Relaxed crystal structures

HoNiPb5 (I4/mcm), relaxed in r2SCAN:
{"group": "I4/mcm", "cell": {"a": 6.45, "c": 17.619}, "sites": [["Ho", "4d", 0, 0.5, 0], ["Ni", "4a", 0, 0, 0.25], ["Pb", "4c", 0, 0, 0], ["Pb", "16l", 0.2038, 0.7038, 0.1577]]}

HoNiPb5 (Pmma), relaxed in r2SCAN:
{"group": "Pmma", "cell": {"a": 4.743, "b": 4.303, "c": 18.824}, "sites": [["Ho", "2e", 0.25, 0, 0.1021], ["Pb", "2f", 0.25, 0.5, 0.9527], ["Ni", "2f", 0.25, 0.5, 0.822], ["Pb", "2f", 0.25, 0.5, 0.2386], ["Pb", "2e", 0.25, 0, 0.7372], ["Pb", "2e", 0.25, 0, 0.395], ["Pb", "2f", 0.25, 0.5, 0.5584]]}

HoNiPb2 (Cmcm), no spin, relaxed in r2SCAN:
{"group": "Cmcm", "cell": {"a": 4.34, "b": 18.419, "c": 4.763}, "sites": [["Ho", "4c", 0, 0.1124, 0.25], ["Ni", "4c", 0, 0.3207, 0.25], ["Pb", "4c", 0, 0.4543, 0.25], ["Pb", "4c", 0, 0.7437, 0.25]]}

HoNiPb5 (C2/m), relaxed in r2SCAN:
{"group": "C2/m", "cell": {"a": 112.393, "b": 4.62, "c": 7.213, "beta": 89.82}, "sites": [["Pb", "4i", 0.2562, 0, 0.1989], ["Ni", "4i", 0.2547, 0, 0.8055], ["Ho", "4i", 0.7644, 0, 0.4797], ["Ho", "4i", 0.7697, 0, 0.9839], ["Pb", "4i", 0.277, 0, 0.7026], ["Ni", "4i", 0.2789, 0, 0.2933], ["Pb", "4i", 0.7903, 0, 0.2883], ["Ni", "4i", 0.7885, 0, 0.6941], ["Ho", "4i", 0.299, 0, 0.0097], ["Ho", "4i", 0.3014, 0, 0.5163], ["Pb", "4i", 0.8118, 0, 0.779], ["Ni", "4i", 0.8128, 0, 0.1603], ["Pb", "4i", 0.323, 0, 0.2655], ["Ni", "4i", 0.324, 0, 0.6676], ["Ho", "4i", 0.8339, 0, 0.4996], ["Pb", "4i", 0.8355, 0, 1.0002], ["Pb", "4i", 0.3488, 0, 0.7337], ["Pb", "4i", 0.353, 0, 0.2431], ["Pb", "4i", 0.8653, 0, 0.5308], ["Pb", "4i", 0.8696, 0, 0.0008], ["Pb", "4i", 0.3845, 0, 0.2604], ["Pb", "4i", 0.3851, 0, 0.7436], ["Pb", "4i", 0.9005, 0, 0.0066], ["Pb", "4i", 0.9021, 0, 0.5045], ["Pb", "4i", 0.4176, 0, 0.2516], ["Pb", "4i", 0.4176, 0, 0.7555], ["Pb", "4i", 0.9344, 0, 0.0034], ["Pb", "4i", 0.9341, 0, 0.4998], ["Pb", "4i", 0.4507, 0, 0.2502], ["Pb", "4i", 0.4504, 0, 0.7547], ["Pb", "4i", 0.9672, 0, -0.0018], ["Pb", "4i", 0.967, 0, 0.502], ["Pb", "4i", 0.4834, 0, 0.253], ["Pb", "4i", 0.4836, 0, 0.7487], ["Pb", "2a", 0, 0, 0], ["Pb", "2c", 0, 0, 0.5]]}

HoNiPb (F-43m), relaxed in r2SCAN:
{"group": "F-43m", "cell": {"a": 6.431}, "sites": [["Ho", "4a", 0, 0, 0], ["Pb", "4b", 0.5, 0.5, 0.5], ["Ni", "4c", 0.25, 0.25, 0.25]]}

HoNiPb5 (Pmm2), relaxed in r2SCAN:
{"group": "Pmm2", "cell": {"a": 4.662, "b": 4.695, "c": 95.364}, "sites": [["Ho", "1a", 0, 0, 0], ["Pb", "1d", 0.5, 0.5, 0.0005], ["Ni", "1b", 0, 0.5, 0.0157], ["Ho", "1d", 0.5, 0.5, 0.0336], ["Pb", "1a", 0, 0, 0.0327], ["Ni", "1c", 0.5, 0, 0.0494], ["Ho", "1a", 0, 0, 0.066], ["Pb", "1d", 0.5, 0.5, 0.0664], ["Ni", "1b", 0, 0.5, 0.0827], ["Ho", "1d", 0.5, 0.5, 0.0995], ["Pb", "1a", 0, 0, 0.0992], ["Ni", "1c", 0.5, 0, 0.1159], ["Ho", "1a", 0, 0, 0.1326], ["Pb", "1d", 0.5, 0.5, 0.1327], ["Ni", "1b", 0, 0.5, 0.1491], ["Ho", "1d", 0.5, 0.5, 0.1658], ["Pb", "1a", 0, 0, 0.1658], ["Ni", "1c", 0.5, 0, 0.1824], ["Ho", "1a", 0, 0, 0.1991], ["Pb", "1d", 0.5, 0.5, 0.199], ["Ni", "1b", 0, 0.5, 0.2156], ["Ho", "1d", 0.5, 0.5, 0.2322], ["Pb", "1a", 0, 0, 0.2323], ["Ni", "1c", 0.5, 0, 0.2488], ["Ho", "1a", 0, 0, 0.2656], ["Pb", "1d", 0.5, 0.5, 0.2653], ["Ni", "1b", 0, 0.5, 0.282], ["Ho", "1d", 0.5, 0.5, 0.2983], ["Pb", "1a", 0, 0, 0.2989], ["Ni", "1c", 0.5, 0, 0.3156], ["Ho", "1a", 0, 0, 0.332], ["Pb", "1d", 0.5, 0.5, 0.3313], ["Ni", "1b", 0, 0.5, 0.349], ["Pb", "1a", 0, 0, 0.3665], ["Pb", "1d", 0.5, 0.5, 0.3639], ["Pb", "1b", 0, 0.5, 0.3986], ["Pb", "1c", 0.5, 0, 0.3924], ["Pb", "1a", 0, 0, 0.4243], ["Pb", "1d", 0.5, 0.5, 0.4251], ["Pb", "1b", 0, 0.5, 0.4548], ["Pb", "1c", 0.5, 0, 0.4525], ["Pb", "1a", 0, 0, 0.4822], ["Pb", "1d", 0.5, 0.5, 0.4825], ["Pb", "1b", 0, 0.5, 0.5112], ["Pb", "1c", 0.5, 0, 0.5112], ["Pb", "1a", 0, 0, 0.54], ["Pb", "1d", 0.5, 0.5, 0.5398], ["Pb", "1b", 0, 0.5, 0.5687], ["Pb", "1c", 0.5, 0, 0.5686], ["Pb", "1a", 0, 0, 0.5973], ["Pb", "1d", 0.5, 0.5, 0.5975], ["Pb", "1b", 0, 0.5, 0.6262], ["Pb", "1c", 0.5, 0, 0.6262], ["Pb", "1a", 0, 0, 0.6549], ["Pb", "1d", 0.5, 0.5, 0.655], ["Pb", "1b", 0, 0.5, 0.6837], ["Pb", "1c", 0.5, 0, 0.6836], ["Pb", "1a", 0, 0, 0.7125], ["Pb", "1d", 0.5, 0.5, 0.7124], ["Pb", "1b", 0, 0.5, 0.7413], ["Pb", "1c", 0.5, 0, 0.7411], ["Pb", "1a", 0, 0, 0.77], ["Pb", "1d", 0.5, 0.5, 0.77], ["Pb", "1b", 0, 0.5, 0.7986], ["Pb", "1c", 0.5, 0, 0.7988], ["Pb", "1a", 0, 0, 0.8277], ["Pb", "1d", 0.5, 0.5, 0.8273], ["Pb", "1b", 0, 0.5, 0.8562], ["Pb", "1c", 0.5, 0, 0.8562], ["Pb", "1a", 0, 0, 0.8844], ["Pb", "1d", 0.5, 0.5, 0.8855], ["Pb", "1b", 0, 0.5, 0.914], ["Pb", "1c", 0.5, 0, 0.9138], ["Pb", "1a", 0, 0, 0.9408], ["Pb", "1d", 0.5, 0.5, 0.944], ["Pb", "1b", 0, 0.5, 0.9709], ["Pb", "1c", 0.5, 0, 0.9747]]}

HoNiPb5 (P21/m), relaxed in r2SCAN:
{"group": "P2_1/m", "cell": {"a": 6.714, "b": 4.345, "c": 12.919, "beta": 96.95}, "sites": [["Ni", "2e", 0.2693, 0.75, 0.0754], ["Pb", "2e", 0.0368, 0.25, 0.0976], ["Pb", "2e", 0.5131, 0.25, 0.0989], ["Ho", "2e", 0.8056, 0.75, 0.2235], ["Pb", "2e", 0.3181, 0.75, 0.2825], ["Pb", "2e", 0.083, 0.25, 0.4092], ["Pb", "2e", 0.6046, 0.25, 0.4113]]}

HoNiPb5 (Cmcm), relaxed in r2SCAN:
{"group": "Cmcm", "cell": {"a": 4.73, "b": 164.168, "c": 4.726}, "sites": [["Ni", "4c", 0, 0.7499, 0.25], ["Ho", "4c", 0, 0.2402, 0.25], ["Pb", "4c", 0, 0.2594, 0.25], ["Ni", "4c", 0, 0.7308, 0.25], ["Ni", "4c", 0, 0.7694, 0.25], ["Pb", "4c", 0, 0.2209, 0.25], ["Ho", "4c", 0, 0.2785, 0.25], ["Ni", "4c", 0, 0.7119, 0.25], ["Ni", "4c", 0, 0.7881, 0.25], ["Ho", "4c", 0, 0.201, 0.25], ["Pb", "4c", 0, 0.2974, 0.25], ["Pb", "4c", 0, 0.6857, 0.25], ["Pb", "4c", 0, 0.8143, 0.25], ["Ho", "4c", 0, 0.1701, 0.25], ["Pb", "4c", 0, 0.3291, 0.25], ["Pb", "4c", 0, 0.6552, 0.25], ["Pb", "4c", 0, 0.8448, 0.25], ["Ho", "4c", 0, 0.1408, 0.25], ["Pb", "4c", 0, 0.3608, 0.25], ["Pb", "4c", 0, 0.6241, 0.25], ["Pb", "4c", 0, 0.8759, 0.25], ["Pb", "4c", 0, 0.1064, 0.25], ["Pb", "4c", 0, 0.3926, 0.25], ["Pb", "4c", 0, 0.5907, 0.25], ["Pb", "4c", 0, 0.9093, 0.25], ["Pb", "4c", 0, 0.0739, 0.25], ["Pb", "4c", 0, 0.4257, 0.25], ["Pb", "4c", 0, 0.5578, 0.25], ["Pb", "4c", 0, 0.9423, 0.25], ["Pb", "4c", 0, 0.0411, 0.25], ["Pb", "4c", 0, 0.4588, 0.25], ["Pb", "4c", 0, 0.5247, 0.25], ["Pb", "4c", 0, 0.9753, 0.25], ["Pb", "4c", 0, 0.0082, 0.25], ["Pb", "4c", 0, 0.4918, 0.25]]}

HoNiPb5 (Cm), relaxed in r2SCAN:
{"group": "Cm", "cell": {"a": 113.141, "b": 4.598, "c": 7.256, "beta": 91.91}, "sites": [["Pb", "2a", 0.9214, 0, 0.161], ["Ni", "2a", 0.9207, 0, 0.7975], ["Pb", "2a", 0.9425, 0, 0.6674], ["Ni", "2a", 0.9439, 0, 0.2722], ["Ho", "2a", 0.4306, 0, 0.4465], ["Ho", "2a", 0.4349, 0, 0.9433], ["Pb", "2a", 0.4553, 0, 0.2741], ["Ni", "2a", 0.4538, 0, 0.6717], ["Pb", "2a", 0.4762, 0, 0.7874], ["Ni", "2a", 0.4776, 0, 0.1822], ["Ho", "2a", 0.9628, 0, 0.9925], ["Ho", "2a", 0.9685, 0, 0.498], ["Pb", "2a", 0.9886, 0, 0.1859], ["Ni", "2a", 0.9872, 0, 0.7899], ["Pb", "2a", 0.0096, 0, 0.6967], ["Ni", "2a", 0.011, 0, 0.3022], ["Ho", "2a", 0.4962, 0, 0.4769], ["Ho", "2a", 0.502, 0, 0.98], ["Pb", "2a", 0.5221, 0, 0.3112], ["Ni", "2a", 0.5207, 0, 0.7046], ["Pb", "2a", 0.5429, 0, 0.8196], ["Ni", "2a", 0.5444, 0, 0.2184], ["Ho", "2a", 0.0297, 0, 0.0298], ["Ho", "2a", 0.0354, 0, 0.53], ["Pb", "2a", 0.0557, 0, 0.2258], ["Ni", "2a", 0.0543, 0, 0.8287], ["Pb", "2a", 0.0769, 0, 0.741], ["Ni", "2a", 0.0775, 0, 0.3782], ["Ho", "2a", 0.5633, 0, 0.5099], ["Ho", "2a", 0.5676, 0, 0.0175], ["Pb", "2a", 0.5892, 0, 0.2955], ["Pb", "2a", 0.5952, 0, 0.863], ["Pb", "2a", 0.409, 0, 0.7016], ["Pb", "2a", 0.403, 0, 0.2633], ["Pb", "2a", 0.113, 0, 0.0814], ["Pb", "2a", 0.1026, 0, 0.5179], ["Pb", "2a", 0.6254, 0, 0.3515], ["Pb", "2a", 0.6273, 0, 0.8295], ["Pb", "2a", 0.1426, 0, 0.0974], ["Pb", "2a", 0.1434, 0, 0.5843], ["Pb", "2a", 0.6593, 0, 0.3512], ["Pb", "2a", 0.6584, 0, 0.8505], ["Pb", "2a", 0.1758, 0, 0.105], ["Pb", "2a", 0.1753, 0, 0.6102], ["Pb", "2a", 0.6916, 0, 0.3659], ["Pb", "2a", 0.6919, 0, 0.867], ["Pb", "2a", 0.2082, 0, 0.1255], ["Pb", "2a", 0.2084, 0, 0.6242], ["Pb", "2a", 0.7246, 0, 0.3821], ["Pb", "2a", 0.7245, 0, 0.8828], ["Pb", "2a", 0.2411, 0, 0.1422], ["Pb", "2a", 0.2407, 0, 0.6397], ["Pb", "2a", 0.7574, 0, 0.4017], ["Pb", "2a", 0.7572, 0, 0.8964], ["Pb", "2a", 0.2734, 0, 0.1558], ["Pb", "2a", 0.2739, 0, 0.6592], ["Pb", "2a", 0.79, 0, 0.4127], ["Pb", "2a", 0.7899, 0, 0.9177], ["Pb", "2a", 0.3065, 0, 0.1738], ["Pb", "2a", 0.3065, 0, 0.6736], ["Pb", "2a", 0.8224, 0, 0.4279], ["Pb", "2a", 0.8229, 0, 0.9327], ["Pb", "2a", 0.3398, 0, 0.1923], ["Pb", "2a", 0.3389, 0, 0.6911], ["Pb", "2a", 0.8557, 0, 0.4556], ["Pb", "2a", 0.8548, 0, 0.938], ["Pb", "2a", 0.3708, 0, 0.2012], ["Pb", "2a", 0.373, 0, 0.7255], ["Pb", "2a", 0.8852, 0, 0.4646], ["Pb", "2a", 0.8957, 0, 0.912]]}

HoNiPb5 (Pm), relaxed in r2SCAN:
{"group": "Pm", "cell": {"a": 7.993, "b": 4.66, "c": 51.52, "beta": 93.14}, "sites": [["Pb", "1a", 0, 0, 0], ["Pb", "1b", 0.4929, 0.5, 0.0037], ["Ni", "1a", 0.3319, 0, 0.0159], ["Ni", "1b", 0.8364, 0.5, 0.0156], ["Ho", "1a", 0.6799, 0, 0.0352], ["Ho", "1b", 0.1697, 0.5, 0.0356], ["Pb", "1a", 0.3535, 0, 0.0696], ["Pb", "1b", 0.8508, 0.5, 0.0701], ["Ni", "1a", 0.6915, 0, 0.0872], ["Ni", "1b", 0.1912, 0.5, 0.0874], ["Ho", "1a", 0.032, 0, 0.1047], ["Ho", "1b", 0.5301, 0.5, 0.1049], ["Pb", "1a", 0.7098, 0, 0.1402], ["Pb", "1b", 0.2072, 0.5, 0.1407], ["Ni", "1a", 0.0473, 0, 0.1579], ["Ni", "1b", 0.5472, 0.5, 0.1582], ["Ho", "1a", 0.3885, 0, 0.1746], ["Ho", "1b", 0.8855, 0.5, 0.1748], ["Pb", "1a", 0.0689, 0, 0.2108], ["Pb", "1b", 0.5598, 0.5, 0.2113], ["Ni", "1a", 0.4022, 0, 0.2286], ["Ni", "1b", 0.9043, 0.5, 0.2283], ["Ho", "1a", 0.7455, 0, 0.2445], ["Ho", "1b", 0.2402, 0.5, 0.2466], ["Pb", "1a", 0.4345, 0, 0.2812], ["Pb", "1b", 0.9035, 0.5, 0.2814], ["Ni", "1a", 0.7569, 0, 0.2989], ["Ni", "1b", 0.2623, 0.5, 0.2996], ["Ho", "1a", 0.1056, 0, 0.3097], ["Ho", "1b", 0.5865, 0.5, 0.3181], ["Pb", "1a", 0.8165, 0, 0.3492], ["Pb", "1b", 0.189, 0.5, 0.3516], ["Pb", "1a", 0.4407, 0, 0.3707], ["Pb", "1b", 0.7525, 0.5, 0.39], ["Pb", "1a", 0.0657, 0, 0.4014], ["Pb", "1b", 0.3757, 0.5, 0.4187], ["Pb", "1a", 0.6767, 0, 0.439], ["Pb", "1b", 0.9929, 0.5, 0.452], ["Pb", "1a", 0.2946, 0, 0.4683], ["Pb", "1b", 0.6012, 0.5, 0.4844], ["Pb", "1a", 0.9048, 0, 0.5013], ["Pb", "1b", 0.2103, 0.5, 0.5153], ["Pb", "1a", 0.5139, 0, 0.5332], ["Pb", "1b", 0.8177, 0.5, 0.5493], ["Pb", "1a", 0.1251, 0, 0.5644], ["Pb", "1b", 0.4277, 0.5, 0.5811], ["Pb", "1a", 0.7351, 0, 0.597], ["Pb", "1b", 0.0388, 0.5, 0.6125], ["Pb", "1a", 0.3448, 0, 0.6293], ["Pb", "1b", 0.6497, 0.5, 0.6449], ["Pb", "1a", 0.9571, 0, 0.6615], ["Pb", "1b", 0.2613, 0.5, 0.6774], ["Pb", "1a", 0.567, 0, 0.693], ["Pb", "1b", 0.8713, 0.5, 0.7097], ["Pb", "1a", 0.1762, 0, 0.725], ["Pb", "1b", 0.4809, 0.5, 0.7416], ["Pb", "1a", 0.7827, 0, 0.7577], ["Pb", "1b", 0.0913, 0.5, 0.7727], ["Pb", "1a", 0.3983, 0, 0.7897], ["Pb", "1b", 0.7051, 0.5, 0.8063], ["Pb", "1a", 1.0122, 0, 0.8217], ["Pb", "1b", 0.3238, 0.5, 0.8374], ["Pb", "1a", 0.6162, 0, 0.8564], ["Pb", "1b", 0.9159, 0.5, 0.8699], ["Pb", "1a", 0.2254, 0, 0.8835], ["Pb", "1b", 0.5256, 0.5, 0.903], ["Pb", "1a", 0.8361, 0, 0.9185], ["Pb", "1b", 0.1442, 0.5, 0.9283], ["Pb", "1a", 0.3478, 0, 0.9648], ["Pb", "1b", 0.79, 0.5, 0.9649]]}

HoNiPb5 (P3), relaxed in r2SCAN:
{"group": "P3", "cell": {"a": 9.36, "c": 20.776}, "sites": [["Pb", "1a", 0, 0, 0], ["Pb", "3d", 0.4934, -0.0018, -0.0083], ["Ni", "1c", "2/3", "1/3", 0.0225], ["Ni", "3d", 0.1745, 0.3326, 0.0164], ["Ho", "1b", "1/3", "2/3", 0.068], ["Ho", "3d", 0.3394, 0.1726, 0.0685], ["Pb", "1c", "2/3", "1/3", 0.1555], ["Pb", "3d", 0.1658, 0.3327, 0.1526], ["Ni", "1b", "1/3", "2/3", 0.1973], ["Ni", "3d", 0.3317, 0.1664, 0.1967], ["Ho", "1a", 0, 0, 0.235], ["Ho", "3d", 0.4999, 0.0004, 0.2343], ["Pb", "1b", "1/3", "2/3", 0.3246], ["Pb", "3d", 0.3297, 0.1654, 0.3239], ["Pb", "1c", "2/3", "1/3", 0.4866], ["Pb", "3d", -0.0004, 0.4987, 0.4011], ["Pb", "3d", 0.118, 0.2342, 0.4338], ["Pb", "1a", 0, 0, 0.5742], ["Pb", "3d", 0.3969, 0.1141, 0.5945], ["Pb", "3d", 0.5717, 0.871, 0.585], ["Pb", "1b", "1/3", "2/3", 0.7104], ["Pb", "3d", 0.7695, 0.8236, 0.7245], ["Pb", "3d", 0.9027, 0.5301, 0.7207], ["Pb", "1c", "2/3", "1/3", 0.8942], ["Pb", "3d", 0.1113, 0.4731, 0.8488], ["Pb", "3d", 0.2461, 0.2281, 0.8907]]}

HoNiPb5 (Cmcm), relaxed in r2SCAN:
{"group": "Cmcm", "cell": {"a": 4.873, "b": 159.092, "c": 4.907}, "sites": [["Ni", "4b", 0, 0.5, 0], ["Ni", "8g", 0.2521, 0.9885, 0.25], ["Ni", "8f", 0, 0.0223, 0.0039], ["Ho", "4c", 0, 0.0057, 0.25], ["Ho", "4c", 0, 0.5167, 0.25], ["Ho", "4c", 0, 0.4713, 0.25], ["Pb", "4c", 0, 0.5419, 0.25], ["Pb", "4c", 0, 0.9578, 0.25], ["Ho", "4c", 0, 0.0586, 0.25], ["Pb", "4c", 0, 0.4427, 0.25], ["Pb", "4c", 0, 0.5728, 0.25], ["Pb", "4c", 0, 0.9272, 0.25], ["Ho", "4c", 0, 0.0868, 0.25], ["Pb", "4c", 0, 0.4113, 0.25], ["Pb", "4c", 0, 0.6035, 0.25], ["Pb", "4c", 0, 0.8965, 0.25], ["Pb", "4c", 0, 0.1207, 0.25], ["Pb", "4c", 0, 0.3798, 0.25], ["Pb", "4c", 0, 0.6363, 0.25], ["Pb", "4c", 0, 0.8638, 0.25], ["Pb", "4c", 0, 0.1531, 0.25], ["Pb", "4c", 0, 0.3475, 0.25], ["Pb", "4c", 0, 0.6688, 0.25], ["Pb", "4c", 0, 0.8313, 0.25], ["Pb", "4c", 0, 0.1854, 0.25], ["Pb", "4c", 0, 0.315, 0.25], ["Pb", "4c", 0, 0.7013, 0.25], ["Pb", "4c", 0, 0.7988, 0.25], ["Pb", "4c", 0, 0.2177, 0.25], ["Pb", "4c", 0, 0.2825, 0.25], ["Pb", "4c", 0, 0.7338, 0.25], ["Pb", "4c", 0, 0.7663, 0.25], ["Pb", "4c", 0, 0.2501, 0.25]]}

HoNiPb5 (P2/m), relaxed in r2SCAN:
{"group": "P2/m", "cell": {"a": 7.341, "b": 3.581, "c": 44.042, "beta": 93.18}, "sites": [["Ho", "2m", 0.1021, 0, 0.0739], ["Ho", "2m", 0.239, 0, 0.9879], ["Ho", "2m", 0.3299, 0, 0.8987], ["Ni", "2n", 0.0509, 0.5, 0.8823], ["Ni", "2n", 0.061, 0.5, 0.0254], ["Ni", "2n", 0.1813, 0.5, 0.9381], ["Pb", "2m", 0.061, 0, 0.1649], ["Pb", "2m", 0.1907, 0, 0.2838], ["Pb", "2m", 0.2124, 0, 0.3906], ["Pb", "2m", 0.2505, 0, 0.4996], ["Pb", "2m", 0.2806, 0, 0.609], ["Pb", "2m", 0.3369, 0, 0.7221], ["Pb", "2n", 0.0182, 0.5, 0.5543], ["Pb", "2n", 0.0577, 0.5, 0.6647], ["Pb", "2n", 0.0701, 0.5, 0.7677], ["Pb", "2n", 0.3174, 0.5, 0.8324], ["Pb", "2n", 0.3279, 0.5, 0.1237], ["Pb", "2n", 0.4, 0.5, 0.2248], ["Pb", "2n", 0.4427, 0.5, 0.045], ["Pb", "2n", 0.4536, 0.5, 0.3378], ["Pb", "2n", 0.4824, 0.5, 0.4452]]}
